Relaxed structures: amorphous C42H39Si19 at 1.984 g/cm³

A learned potential made each cell by melting and quenching, and DFT then relaxed it at 0 K.

A cell of the glass, at a fixed density (C58H54Si26), relaxed in r2SCAN+rVV10:
138
Lattice="10.7427 0 0 0 10.7427 0 0 0 10.7427" pbc="T T T"
Si 9.951 9.345 0.032
C 2.928 0.864 0.058
Si 10.024 1.938 0.06
C 7.065 7.269 0.057
H 9.662 5.042 0.289
Si 6.113 5.682 0.346
C 4.827 10.038 0.325
Si 7.693 0.131 0.437
H 2.293 2.843 0.596
C 8.477 1.702 0.938
C 5.622 1.82 0.868
H 0.277 2.713 0.851
C 5.904 0.223 1.05
H 3.215 0.846 1.115
Si 7.183 2.89 1.134
H 4.045 9.77 1.053
C 0.798 9.262 1.204
C 8.573 9.46 1.269
H 4.792 2.144 1.511
H 1.258 8.311 1.482
Si 7.754 7.859 1.657
H 9.107 5.696 2.045
H 4.961 4.504 2.082
C 5.918 5.05 2.108
H 3.175 5.473 2.203
H 10.067 7.148 2.181
H 0.604 0.455 2.253
C 9.106 6.697 2.472
C 0.401 10.133 2.451
C 7.014 4.061 2.552
H 2.814 7.12 2.7
H 7.96 4.553 2.766
C 6.23 8.128 2.802
Si 5.822 10.032 2.804
Si 9.304 9.969 2.899
C 2.93 6.095 3.072
H 8.141 1.493 3.232
H 3.396 9.558 3.241
H 3.696 0.554 3.316
H 1.043 9.877 3.301
H 1.951 5.761 3.429
Si 5.715 6.312 3.407
H 6.736 3.561 3.48
C 4.098 10.316 3.601
C 8.316 0.563 3.77
H 5.758 1.929 3.816
C 4.015 6.024 4.168
H 10.717 4.248 4.276
Si 8.838 6.914 4.322
C 7.076 10.558 4.293
C 9.014 8.819 4.388
H 4.093 4.985 4.538
H 8.975 0.739 4.624
Si 6.503 8.124 4.643
C 7.074 6.351 4.788
H 1.36 7.279 4.804
H 2.074 8.874 4.763
C 5.657 1.837 4.9
H 8.882 2.221 5.005
H 0.701 2.829 5.037
H 9.921 9.005 4.975
H 4.607 2.069 5.128
C 7.747 9.369 5.104
C 0.361 3.856 5.224
C 6.117 0.437 5.367
C 2.016 7.957 5.354
Si 4.514 10.175 5.438
H 1.242 4.448 5.499
Si 3.696 7.157 5.65
C 5.042 8.429 5.701
C 8.502 2.64 5.921
Si 6.7 2.956 5.91
H 0.058 6.328 5.891
C 9.731 6.511 6.005
H 1.527 8.197 6.301
H 10.074 0.548 6.368
H 9.664 7.522 6.432
H 10.701 9.646 6.42
H 2.755 1.981 6.471
H 2.344 10.204 6.503
Si 9.797 3.807 6.58
Si 7.196 5.666 6.569
C 7.591 9.657 6.643
C 6.891 0.397 6.698
C 7.721 1.708 6.928
C 3.295 10.615 6.866
C 6.111 4.225 6.98
C 9.073 5.507 6.998
C 10.386 10.489 7.042
H 3.064 5.342 7.128
H 5.019 1.948 7.196
Si 6.141 8.443 7.192
C 3.04 1.325 7.309
C 3.575 6.292 7.317
H 0.535 0.068 7.576
H 0.323 2.155 7.871
C 6.63 6.84 7.862
H 2.857 6.887 7.9
H 2.182 1.348 7.995
C 4.264 1.917 7.983
H 0.243 7.147 8.01
Si 8.918 9.823 8.034
C 10.571 3.097 8.129
H 3.242 3.837 8.061
C 5.444 4.107 8.31
Si 6.204 0.038 8.482
C 4.106 3.337 8.502
H 0.629 3.777 8.463
C 9.23 5.913 8.543
Si 5.056 5.982 8.464
H 1.288 8.831 8.555
C 5.339 9.138 8.613
Si 3.609 9.771 8.558
Si 7.912 2.039 8.738
C 10.285 7.04 8.844
H 10.563 0.448 9.132
C 4.931 1.171 9.21
C 9.509 2.911 9.239
Si 7.942 7.167 9.175
C 9.432 8.364 9.167
C 7.851 0.165 9.273
C 2.077 9.022 9.283
C 6.398 3.235 9.418
H 1.938 2.485 9.683
H 0.144 6.792 9.727
Si 8.905 4.562 9.841
H 2.266 8.083 9.814
C 4.041 0.187 9.988
C 3.985 3.125 10.018
C 5.283 2.309 10.145
C 10.653 0.294 10.2
C 4.64 6.544 10.235
Si 5.458 8.299 10.29
C 7.093 4.174 10.39
H 3.589 6.313 10.439
C 2.705 2.354 10.454
H 4.033 4.073 10.566
Si 1.553 10.318 10.602

A cell of the glass, at a fixed density (C58H54Si26), relaxed in r2SCAN+rVV10:
138
Lattice="10.7427 0 0 0 10.7427 0 0 0 10.7427" pbc="T T T"
H 9.779 1.597 0.107
C 0.413 3.179 0.126
H 6.809 3.835 0.208
H 3.586 5.885 0.15
Si 9.191 7.575 0.164
H 3.871 9.298 0.16
C 10.036 2.565 0.511
H 2.252 9.922 0.516
H 1.777 4.82 0.571
C 2.886 9.033 0.554
C 0.729 4.526 0.683
C 7.698 0.27 0.769
H 7.359 1.31 0.803
Si 7.901 4.583 0.896
H 6.878 10.394 1.14
H 5.462 7.776 1.314
H 8.55 0.153 1.446
H 4.096 0.701 1.437
H 2.483 1.428 1.545
C 9.165 3.192 1.542
H 3.014 8.764 1.603
H 4.07 3.853 1.798
H 8.538 2.412 1.97
H 5.59 3.042 1.96
C 0.252 4.773 2.033
C 9.014 7.837 1.978
C 3.292 0.974 2.128
H 9.168 8.902 2.196
H 6.001 9.227 2.158
C 5.813 8.156 2.288
H 1.654 6.321 2.448
C 7.201 5.398 2.508
H 3.75 6.309 2.485
H 2.926 0.044 2.558
C 4.785 3.501 2.555
H 2.12 3.612 2.743
C 10.018 3.838 2.663
Si 7.408 7.268 2.738
H 0.651 8.738 2.832
C 0.845 5.77 2.941
H 1.054 10.435 2.905
H 0.296 1.901 3.115
H 3.858 8.54 3.11
Si 9.982 6.81 3.258
H 7.779 2.913 3.419
Si 5.575 4.96 3.418
C 4.272 6.457 3.449
C 4.748 7.958 3.39
Si 3.987 2.061 3.467
C 0.837 9.565 3.528
C 0.239 2.89 3.585
Si 8.691 4.956 3.571
H 5.942 0.644 3.74
C 1.67 3.523 3.744
H 9.532 10.145 3.874
H 1.739 9.313 4.099
H 7.584 9.928 4.109
H 8.129 1.379 4.202
C 1.42 4.974 4.256
C 7.771 2.406 4.381
C 5.203 1.028 4.459
C 10.416 9.866 4.458
C 2.662 2.671 4.64
C 7.843 7.77 4.613
H 3.435 10.435 4.773
Si 3.076 5.858 4.854
C 9.424 7.501 4.897
Si 5.349 8.934 4.934
C 7.287 9.241 4.913
H 10.674 0.016 5.044
H 2.138 1.764 4.987
C 4.449 10.581 5.182
C 5.752 4.448 5.277
Si 10.443 3.039 5.396
C 8.323 4.645 5.429
Si 6.17 2.409 5.452
C 8.552 3.097 5.541
C 0.464 4.808 5.511
C 10.084 8.742 5.459
Si 6.807 6.809 5.783
C 4.409 4.906 5.897
Si 9.693 5.86 5.93
H 0.318 8.436 5.87
C 6.995 5.03 6.079
H 0.291 2.008 6.292
Si 3.485 3.363 6.285
C 7.78 9.731 6.35
C 5.4 7.721 6.381
C 2.474 6.591 6.486
H 1.925 7.529 6.566
C 9.28 9.276 6.629
C 7.674 2.466 6.687
Si 4.246 0.33 7.014
C 4.732 2.125 7.03
H 9.87 10.123 6.977
Si 4.185 6.43 7.107
Si 1.382 5.031 7.176
Si 7.894 0.694 7.265
H 1.709 0.623 7.467
Si 6.447 8.804 7.523
C 6.951 4.725 7.643
C 2.376 3.648 7.68
C 9.654 6.233 7.767
H 5.898 4.865 7.908
C 2.649 0.524 8.023
C 7.343 3.266 7.969
Si 9.25 8.073 8.047
H 0.83 7.773 8.179
C 5.438 10.204 8.209
C 0.072 5.469 8.314
Si 3.203 2.313 8.449
H 10.246 0.345 8.547
C 6.559 0.456 8.632
Si 5.863 2.208 8.557
C 7.418 7.765 8.643
C 9.226 0.712 8.652
H 8.176 3.245 8.69
Si 7.981 5.971 8.682
H 2.529 10.516 8.807
H 9.305 1.773 8.905
C 4.386 6.589 9.013
H 4.842 9.86 9.067
H 4.684 7.637 9.159
C 0.788 8.259 9.156
H 0.593 9.332 9.171
H 5.263 6.034 9.357
H 2.633 5.402 9.505
C 8.353 8.652 9.591
Si 7.991 10.538 9.725
C 4.492 2.587 9.811
C 3.191 6.244 9.927
H 1.058 2.791 10.085
H 4.434 3.633 10.13
Si 10.584 5.629 10.064
Si 2.069 7.69 10.343
C 8.703 5.76 10.433
C 0.256 7.444 10.404
H 4.509 1.95 10.694

A cell of the glass, at a fixed density (C58H54Si27), relaxed in r2SCAN+rVV10:
139
Lattice="10.8102 0 0 0 10.8102 0 0 0 10.8102" pbc="T T T"
H 4.699 5.165 0.062
H 9.757 2.111 0.201
C 0.486 5.272 0.21
Si 9.878 6.578 0.4
Si 7.009 5.853 0.467
C 6.879 7.779 0.481
C 10.005 3.064 0.683
H 6.115 1.789 0.813
H 10.398 9.021 0.795
H 2.07 2.807 0.924
H 5.327 10.103 0.905
C 5.299 5.218 0.977
H 5.895 7.856 0.979
H 7.753 0.157 1.07
H 2.457 5.183 1.078
H 4.454 1.568 1.42
H 5.351 4.212 1.403
C 1.439 4.867 1.36
C 9.959 8.204 1.389
C 8.58 5.623 1.53
C 5.514 1.351 1.625
Si 8.539 3.792 1.562
C 1.568 3.344 1.737
H 4.761 5.869 1.673
C 5.733 10.645 1.772
C 0.165 2.765 1.906
Si 8.033 8.601 1.857
C 7.295 10.373 1.881
H 2.365 9.646 2.018
H 0.193 1.682 2.065
H 2.616 7.627 2.073
H 2.446 0.528 2.446
H 3.483 3.605 2.577
H 4.933 8.077 2.567
H 7.681 0.044 2.795
C 7.539 3.014 2.778
H 10.565 3.18 2.848
C 2.668 10.323 2.819
C 2.519 3.301 3.011
H 6.19 5.546 3.004
Si 1.283 5.727 3.016
C 2.06 7.418 2.995
Si 0.203 8.004 3.013
Si 4.533 10.276 3.228
Si 6.122 2.042 3.327
Si 8.734 6.196 3.352
H 10.382 10.294 3.351
C 8.013 7.94 3.649
C 4.896 8.433 3.611
H 5.129 3.79 3.672
C 10.517 6.338 3.805
C 2.072 4.434 3.98
C 6.256 5.561 4.097
C 10.698 9.499 4.053
C 7.91 3.523 4.185
H 8.964 3.275 4.345
C 4.64 1.018 4.366
H 0.582 1.48 4.416
Si 2.979 2.026 4.441
Si 6.336 7.547 4.409
Si 3.355 7.793 4.398
C 7.692 5.075 4.466
Si 1.645 10.12 4.483
C 5.247 4.451 4.568
H 1.289 4.04 4.651
C 1.448 1.081 4.961
Si 9.113 8.977 4.989
C 6.976 2.666 5.068
Si 3.464 4.763 5.161
H 9.591 3.99 5.502
C 2.757 9.09 5.639
C 5.943 3.596 5.717
Si 10.447 6.227 5.696
C 3.646 6.484 5.798
C 5.066 0.785 5.886
C 8.201 10.341 5.935
Si 6.994 1.058 6.046
H 1.249 1.221 6.026
C 3.18 3.144 6.011
C 7.891 5.267 6.018
H 9.098 0.051 6.346
C 9.35 4.733 6.261
C 6.348 7.743 6.283
C 9.585 7.766 6.345
H 2.248 3.075 6.574
C 6.548 4.71 6.637
Si 4.258 10.013 6.646
Si 4.722 2.527 6.723
Si 5.287 6.276 6.67
Si 7.975 7.008 6.8
Si 2.455 7.555 6.774
C 0.991 6.413 6.924
H 0.939 10.129 7.105
C 5.712 8.887 7.158
H 1.458 5.504 7.329
H 9.07 3.023 7.511
H 10.682 3.704 7.609
C 9.617 3.979 7.561
Si 7.302 9.838 7.572
C 7.192 0.861 7.956
H 2.223 1.115 7.959
Si 10.636 7.476 7.961
C 1.006 10.17 8.194
H 8.182 1.185 8.308
C 3.574 10.307 8.427
C 4.883 3.146 8.529
Si 6.095 4.621 8.495
C 5.056 6.246 8.541
H 0.085 10.67 8.533
C 2.217 0.224 8.606
H 6.435 1.224 8.643
C 2.453 8.076 8.612
C 8.137 7.189 8.69
H 3.883 3.498 8.819
H 4.039 5.963 8.839
C 1.038 8.739 8.756
H 4.34 0.146 8.888
Si 5.246 8.114 8.853
C 7.897 8.692 9.022
Si 9.236 4.757 9.204
H 7.308 6.677 9.161
H 2.411 7.129 9.171
C 3.576 8.946 9.181
H 5.179 2.428 9.298
C 9.472 6.63 9.26
H 8.796 9.116 9.501
H 0.451 3.491 9.801
C 7.442 4.588 9.844
H 0.812 8.775 9.833
C 2.047 0.718 10.043
C 6.694 8.664 10
H 1.149 1.338 10.137
H 1.096 5.662 10.19
H 7.294 3.577 10.294
H 3.401 9.11 10.259
H 6.466 9.694 10.309
H 2.912 1.313 10.355
C 10.541 4.042 10.426
H 1.949 10.7 10.751

A cell of the glass, at a fixed density (C58H54Si26), relaxed in r2SCAN+rVV10:
138
Lattice="10.7427 0 0 0 10.7427 0 0 0 10.7427" pbc="T T T"
H 1.401 3.31 0.132
Si 10.516 10.667 0.118
C 1.3 2.22 0.191
C 1.246 9.579 0.225
C 0.889 6.539 0.448
H 1.895 6.152 0.597
Si 2.758 10.462 0.784
C 2.278 1.563 0.868
H 6.619 5.249 0.891
C 7.012 10.454 1.031
Si 6.831 1.549 1.149
Si 10.308 5.448 1.163
C 9.274 7.968 1.203
Si 0.5 8.221 1.176
H 3.018 2.243 1.284
C 8.591 2.149 1.533
H 3.273 6.437 1.579
Si 5.1 8.195 1.598
H 4.728 2.701 1.716
C 6.681 5.04 1.963
Si 8.035 9.147 2.046
H 1.066 3.71 2.144
H 7.193 4.085 2.076
C 3.853 9.764 2.132
C 5.346 1.976 2.25
C 9.318 6.71 2.183
Si 9.623 0.643 2.278
H 5.661 4.911 2.328
C 3.857 6.972 2.323
C 0.209 4.302 2.492
C 6.635 8.036 2.693
Si 9.633 3.028 2.761
Si 7.568 6.381 2.91
H 4.296 6.25 3.012
C 1.117 8.353 2.958
Si 4.556 0.476 3.143
H 5.771 2.52 3.104
Si 3.026 8.413 3.178
C 9.081 9.95 3.349
H 6.978 0.259 3.541
Si 10.734 6.929 3.523
H 4.275 3.654 3.625
H 1.17 1.333 3.671
C 0.594 5.18 3.714
H 1.674 5.145 3.884
C 9.864 1.809 4.037
C 6.072 10.67 4.035
Si 10.715 9.367 4.101
Si 6.012 8.839 4.27
C 0.522 1.461 4.553
H 0.123 4.856 4.649
H 8.622 5.008 4.644
H 7.826 2.223 4.744
C 4.118 3.782 4.691
C 7.867 5.814 4.719
H 3.659 4.771 4.845
C 4.135 8.538 4.792
C 3.745 0.822 4.875
H 1.035 3.476 4.913
C 8.643 1.531 4.959
C 10.274 7.803 5.07
Si 8.414 10.32 5.087
C 0.375 0.111 5.26
C 1.215 2.535 5.418
H 4.035 7.601 5.365
Si 3.088 2.446 5.517
H 5.887 6.119 5.519
C 7.376 8.743 5.503
Si 5.529 0.725 5.617
C 6.691 5.375 5.63
Si 8.626 7.303 5.656
H 0.308 7.636 5.824
H 1.269 10.675 5.841
Si 5.586 3.879 5.906
Si 3.555 9.971 5.91
C 9.885 0.102 6.228
H 9.579 3.627 6.209
C 9.153 1.517 6.413
C 6.193 2.2 6.511
H 2.284 9.438 6.48
H 1.983 6.245 6.626
H 7.011 5.505 6.678
C 0.659 2.672 6.819
C 9.907 2.791 6.848
H 5.671 7.283 7.127
H 10.149 10.293 7.131
H 3.826 5.153 7.194
Si 6.839 8.2 7.18
C 4.736 10.631 7.192
H 1.093 3.551 7.303
H 0.962 1.805 7.425
C 3.579 2.94 7.355
C 4.435 4.258 7.362
H 0.421 5.841 7.38
C 8.487 7.456 7.519
H 9.046 8.417 7.494
Si 7.605 1.517 7.577
C 1.409 6.271 7.556
Si 4.847 1.69 7.773
H 9.622 3.088 7.865
H 1.296 7.309 7.881
H 2.747 2.964 8.057
H 4.95 4.396 8.325
H 1.936 5.7 8.322
H 3.115 9.028 8.34
C 7.499 10.52 8.261
C 6.53 9.366 8.516
C 5.149 9.918 8.476
H 9.32 0.712 8.631
H 4.353 7.091 8.815
H 7.645 3.675 8.95
C 8.731 6.835 8.869
C 8.725 10.573 8.885
H 8.03 6.01 9.037
H 9.736 6.421 8.958
C 3.927 9.149 9.06
H 0.263 1.652 9.153
C 7.728 2.616 9.244
H 3.191 0.37 9.315
C 5.546 1.452 9.485
H 9.985 4.725 9.626
C 4.238 7.794 9.651
C 9.349 9.758 9.825
C 5.198 0.066 9.86
H 1.392 9.252 9.93
C 6.634 8.763 9.998
C 3.721 10.393 9.966
C 6.579 2.093 10.1
H 0.74 6.636 10.11
C 0.082 1.667 10.237
H 3.375 7.43 10.226
Si 8.51 8.19 10.212
Si 9.205 2.662 10.518
H 8.475 4.879 10.479
C 5.51 7.792 10.501
C 9.491 4.487 10.573
H 5.875 6.754 10.554
C 6.297 10.056 10.687

A cell of the glass, at a fixed density (C58H54Si26), relaxed in r2SCAN+rVV10:
138
Lattice="10.7427 0 0 0 10.7427 0 0 0 10.7427" pbc="T T T"
C 6.408 9.775 0.056
H 0.158 0.02 0.233
C 5.337 8.61 0.223
Si 0.717 8.501 0.268
Si 3.657 9.627 0.687
C 9.881 7.539 0.841
H 5.978 2.015 0.922
C 5.384 5.095 1.001
H 5.012 4.068 1.056
H 6.638 10.145 1.063
Si 2.566 6.521 1.197
C 1.147 5.192 1.368
H 2.735 1.333 1.529
C 1.961 9.122 1.547
C 8.682 4.594 1.575
Si 5.631 7.521 1.613
Si 10.168 5.884 1.744
C 4.37 6.093 1.664
H 9.956 2.796 1.762
H 8.884 10.278 1.753
H 0.751 0.183 1.95
H 1.363 4.344 2.023
H 4.98 0.465 2.131
H 8.282 2.522 2.237
Si 6.992 5.324 2.175
C 4.098 10.564 2.167
C 9.091 3.264 2.257
C 7.184 7.146 2.255
C 2.819 0.635 2.379
Si 8.82 7.92 2.426
C 1.618 10.403 2.377
C 2.311 7.921 2.452
C 8.701 9.787 2.717
H 5.342 8.91 2.778
H 3.292 3.384 2.938
H 1.416 7.618 3.009
H 7.688 10.055 3.039
C 4.406 9.416 3.152
H 2.822 1.256 3.278
H 9.367 3.403 3.312
Si 4.297 5.565 3.445
C 9.869 6.644 3.4
H 9.403 10.201 3.442
C 3.293 8.374 3.559
C 3.199 4.083 3.777
C 6.078 4.954 3.81
H 0.41 9.292 3.753
C 1.264 9.974 3.789
H 2.143 4.333 3.901
H 9.311 5.957 4.029
H 10.734 7.011 3.955
H 5.263 0.308 4.21
H 6.053 3.935 4.211
H 0.945 0.098 4.387
C 3.839 7.148 4.421
C 4.812 10.076 4.421
C 2.428 9.281 4.49
H 3.535 3.556 4.678
H 8.205 9.062 4.893
H 3.091 0.535 5.001
Si 6.492 6.242 5.048
H 2.949 6.862 5.01
C 3.424 10.243 5.121
H 7.821 0.87 5.192
H 1.977 8.624 5.245
H 9.021 7.017 5.333
H 6.547 2.063 5.443
C 5.042 7.381 5.405
H 8.233 2.542 5.583
C 7.985 7.134 5.581
Si 5.823 9.108 5.644
C 7.528 1.731 5.802
C 7.701 8.616 5.758
H 1.797 4.341 5.927
H 10.171 5.406 5.971
H 5.213 0.607 6.258
H 10.145 3.289 6.311
H 8.195 5.107 6.349
H 0.744 6.518 6.337
H 0.813 2.286 6.447
C 7.504 5.935 6.534
H 4.097 4.773 6.691
C 0.218 5.618 6.695
H 8.451 10.289 6.725
H 1.166 0.05 6.843
C 1.169 4.418 6.821
C 0.306 3.129 6.922
C 8.271 9.256 7.025
Si 3.464 10.02 6.959
C 5.272 10.511 6.965
H 5.439 3.306 7.076
H 2.295 1.359 7.197
Si 4.545 7.12 7.168
H 2.147 7.901 7.215
H 10.449 8.806 7.242
H 9.801 0.795 7.384
C 2.028 0.326 7.461
C 3.132 8.276 7.507
Si 7.503 1.434 7.668
C 4.056 5.316 7.655
C 9.506 8.792 7.816
C 5.817 3.685 8.035
C 6.157 0.174 8.138
H 7.892 3.705 8.137
Si 7.532 6.593 8.207
C 9.275 1.107 8.311
Si 2.337 4.816 8.292
C 5.918 7.732 8.345
Si 6.959 9.277 8.359
C 7.078 3.04 8.489
C 5.157 4.754 8.524
Si 10.433 6.017 8.455
C 9.212 7.43 8.52
Si 10.456 2.614 8.646
Si 9.447 10.15 9.199
Si 1.823 0.352 9.301
C 1.392 6.153 9.312
Si 3.345 8.298 9.318
C 9.989 4.298 9.489
C 2.117 3.429 9.646
C 1.261 2.114 9.68
C 5.081 7.606 9.716
Si 5.401 0.4 9.804
C 3.525 10.38 9.801
C 7.515 5.959 9.937
C 7.236 2.796 10.017
Si 5.688 5.777 10.034
C 7.76 9.303 10.035
C 0.34 10.107 10.102
H 8.007 2.016 10.156
C 1.979 7.291 10.226
H 3.017 3.365 10.275
Si 8.554 7.574 10.283
H 5.068 2.832 10.399
Si 0.904 4.673 10.357
Si 8.342 4.387 10.468
C 5.902 2.15 10.577
H 0.87 2.037 10.719

A cell of the glass, at a fixed density (C59H54Si27), relaxed in r2SCAN+rVV10:
140
Lattice="10.8388 0 0 0 10.8388 0 0 0 10.8388" pbc="T T T"
C 1.597 10.207 0.024
H 9.555 3.335 0.238
H 6.993 4.64 0.244
Si 3.697 3.441 0.381
Si 0.982 4.309 0.488
Si 6.363 6.979 0.475
C 7.423 8.558 0.514
C 0.186 9.752 0.529
C 6.031 10.807 0.543
Si 3.26 6.051 0.684
H 10.419 10.642 0.745
C 0.472 6.192 0.875
Si 3.054 0.19 0.982
H 8.179 8.175 1.228
H 5.99 0.813 1.251
C 2.918 2.056 1.306
H 1.726 7.962 1.275
C 6.704 9.678 1.313
C 1.737 6.884 1.441
H -0.001 1.589 1.533
H 6.339 3.535 1.456
H 0.238 9.209 1.482
H 10.475 6.268 1.588
C 1.679 2.934 1.841
C 3.897 4.68 1.79
H 7.458 10.176 1.939
H 5.993 9.228 2.018
C 6.526 6.44 2.239
C 0.505 2.123 2.345
H 7.579 6.15 2.366
C 6.447 3.332 2.54
H 1.81 6.749 2.52
Si 5.408 5.032 2.738
C 3.6 10.659 2.744
H 10.591 2.767 2.812
H 7.489 3.552 2.82
H 9.041 1.372 2.876
Si 4.164 1.623 2.853
C 5.981 1.989 2.862
H 6.349 7.278 2.921
H 4.314 9.848 2.876
H 0.79 1.369 3.089
Si 2.661 3.934 3.083
H 9.153 9.85 3.154
H 2.758 10.519 3.435
H 0.409 4.538 3.62
H 10.542 6.603 3.589
C 8.829 1.049 3.898
C 9.251 10.402 4.099
C 3.605 2.752 4.227
C 1.315 4.612 4.233
H 2.09 6.688 4.244
Si 6.999 1.377 4.305
H 7.747 7.269 4.328
Si 4.364 6.322 4.367
H 5.887 10.075 4.426
H 10.311 10.326 4.376
H 4.472 8.839 4.468
H 9.44 1.688 4.55
C 10.827 6.634 4.646
C 1.386 6.036 4.789
H 9.096 5.283 4.892
H 0.022 7.694 4.915
H 1.549 0.97 5.041
C 4.51 7.985 5.138
C 6.536 10.623 5.116
H 7.445 3.603 5.289
C 7.697 7.783 5.287
Si 8.072 9.608 5.346
Si 4.92 3.459 5.387
Si 2.343 2.152 5.49
C 6.719 2.8 5.467
H 0.121 3.254 5.503
C 1.144 3.658 5.485
C 9.819 5.832 5.506
C 4.983 5.275 5.657
H 10.316 5.114 6.149
C 1.825 5.877 6.216
Si 6.058 7.627 6.152
H 10.632 8.979 6.26
C 3.875 0.19 6.546
Si 8.961 7.102 6.502
C 1.462 4.542 6.663
Si 3.444 8.293 6.659
C 2.936 10.04 6.746
Si 5.673 10.566 6.746
C 5.476 5.936 6.759
C 3.448 1.607 7.04
C 4.468 2.798 7.045
C 2.43 6.77 7.035
C 9.956 8.635 7.058
C 8.696 9.568 7.118
Si 6.407 2.512 7.29
H 10.812 10.784 7.277
H 8.572 3.585 7.52
H 8.927 10.559 7.519
C 5.924 8.866 7.561
C 1.601 4.139 7.945
C 6.158 0.887 8.122
C 8.134 6.795 8.121
H 1.266 3.141 8.214
C 7.699 3.583 8.188
C 5.437 5.431 8.167
C 4.611 8.407 8.195
C 0.266 10.398 8.257
Si 2.084 10.477 8.33
Si 4.305 3.97 8.435
Si 7.594 8.634 8.356
C 10.77 8.856 8.359
C 2.999 1.255 8.501
C 2.628 6.385 8.488
H 7.04 0.477 8.623
Si 7.187 5.321 8.723
C 2.54 4.859 8.842
H 8.999 6.729 8.796
Si 4.424 6.761 8.939
H 10.574 0.173 8.997
H 2.441 2.037 9.031
H 8.008 3.044 9.093
Si 1.361 7.719 9.182
Si 4.696 1.151 9.359
H 10.117 3.99 9.529
H 10.447 6.194 9.677
C 2.291 9.261 9.797
C 4.914 2.941 9.941
Si 4.103 8.992 9.967
H 10.732 2.436 10.107
Si 10.049 8.615 10.141
C 8.191 9.063 10.105
H 5.963 3.148 10.166
H 8.275 10.164 10.152
H 1.338 0.313 10.343
C 10.429 3.443 10.422
C 2.532 4.673 10.364
C 0.07 6.908 10.377
C 7.307 5.541 10.547
H 6.758 0.321 10.637
C 4.643 10.645 10.708
H 8.358 5.702 10.83
C 4.572 7.214 10.754
